Relaxed structures: PbTiO3/CaHfO3 on SrTiO3(001)

Each layer is strained to the substrate's lattice, and an alloy is one ordered cell. In a superlattice, the layers' middles were held while the interfaces relaxed.

Bulk CaHfO3, strained in its (001) plane, started from a⁻a⁻c⁻ tilts (CaHfO3), relaxed in r2SCAN:
{"group": "C2/c", "cell": {"a": 9.869, "b": 5.524, "c": 5.524, "beta": 123.91}, "sites": [["Ca", "4e", 0, 0.2403, 0.25], ["Hf", "4c", 0.25, 0.25, 0], ["O", "4e", 0, 0.1767, 0.75], ["O", "8f", 0.2152, 0.4323, 0.2831]]}
